Relaxed structures from a DFT study of I in place of one Ti atom 4.0 Å below the Al-terminated Al3Ti(110) surface

They can include metastable forms, forms that only their symmetry keeps from distorting, and reference structures, such as a clean host or a free molecule. Many lattices were held, and may come from another functional. Learned potentials proposed many of the starting structures, and made any amorphous part.

A slab (42 Al, 1 I and 11 Ti atoms), relaxed in rev-vdW-DF2 with the first 18 atoms held:
54
Lattice="9.1961 0 0 -4.0263 7.6053 0 0 0 24.3" pbc="T T F"
Al 4.598 0 5.5
Al 6.992 1.268 5.5
Al 0.191 2.535 5.5
Al 2.585 3.803 5.5
Al 4.979 5.07 5.5
Al -1.823 6.338 5.5
Ti 0 0 6.854
Al 2.394 1.268 6.854
Ti 4.789 2.535 6.854
Al -2.013 3.803 6.854
Ti 0.381 5.07 6.854
Al 2.776 6.338 6.854
Al 4.598 0 8.209
Al 6.992 1.268 8.209
Al 0.191 2.535 8.209
Al 2.585 3.803 8.209
Al 4.979 5.07 8.209
Al -1.823 6.338 8.209
Ti 2.39 1.265 9.619
Al 4.789 2.534 9.578
Ti -2.009 3.805 9.619
Al 0.387 5.073 9.562
Al 5.164 7.603 9.562
Ti 2.775 6.34 9.67
Al 6.992 1.264 10.938
Al 0.192 2.538 10.924
Al 2.587 3.809 10.934
Al 4.974 5.073 10.934
Al -1.826 6.338 10.924
Al 0.575 7.604 10.938
Ti 0.001 0.006 12.249
Ti 0.377 5.073 12.249
Al 2.397 1.257 12.301
Ti 4.783 2.548 12.31
Al -2.005 3.795 12.3
Al 2.769 6.35 12.483
Al 0.205 2.539 13.621
Al 2.582 3.789 13.637
Al 4.993 5.066 13.637
Al -1.833 6.328 13.622
Al 4.565 0.003 13.651
Al 7.009 1.297 13.651
Ti 2.373 1.234 14.987
Ti -1.971 3.802 14.987
Al 0.53 5.088 15.115
Al 5.074 7.494 15.114
Al 4.758 2.593 15.156
Al 0.122 2.444 16.249
Al -1.706 6.344 16.249
Al 4.578 0.13 16.403
Al 6.897 1.359 16.403
Al 2.498 3.57 16.388
Al 5.223 5.012 16.386
I 3.591 4.802 18.573

A slab (42 Al, 1 I and 11 Ti atoms), relaxed in rev-vdW-DF2 with the first 18 atoms held:
54
Lattice="9.1961 0 0 -4.0263 7.6053 0 0 0 24.3" pbc="T T F"
Al 4.598 0 5.5
Al 6.992 1.268 5.5
Al 0.191 2.535 5.5
Al 2.585 3.803 5.5
Al 4.979 5.07 5.5
Al -1.823 6.338 5.5
Ti 0 0 6.854
Al 2.394 1.268 6.854
Ti 4.789 2.535 6.854
Al -2.013 3.803 6.854
Ti 0.381 5.07 6.854
Al 2.776 6.338 6.854
Al 4.598 0 8.209
Al 6.992 1.268 8.209
Al 0.191 2.535 8.209
Al 2.585 3.803 8.209
Al 4.979 5.07 8.209
Al -1.823 6.338 8.209
Al 0.005 0.001 9.559
Ti 2.404 1.273 9.635
Ti 7.173 3.797 9.636
Al 0.377 5.067 9.558
Ti 2.776 6.338 9.638
Al 4.788 2.535 9.713
Al 7.02 1.271 10.905
Al 0.191 2.535 10.936
Al 2.557 3.8 10.905
Al 4.998 5.091 10.905
Al -1.822 6.337 10.936
Al 0.554 7.584 10.904
Al 2.36 1.248 12.307
Al -1.977 3.82 12.309
Ti 0.405 5.083 12.276
Al 2.776 6.338 12.306
Ti 5.147 7.593 12.277
I 4.787 2.535 13.587
Al 0.192 2.535 13.659
Al -1.822 6.338 13.659
Al 7.214 1.111 13.766
Al 2.363 3.963 13.767
Al 4.974 5.343 13.766
Al 0.579 7.333 13.766
Ti 2.514 1.331 15.125
Ti 7.065 3.741 15.126
Ti 2.776 6.339 15.06
Al 0.101 0.055 15.264
Al 0.28 5.018 15.266
Al 7.066 1.159 16.413
Al 0.191 2.536 16.355
Al 4.789 2.536 16.425
Al 2.512 3.914 16.414
Al 4.93 5.194 16.414
Al -1.822 6.34 16.355
Al 0.622 7.484 16.414
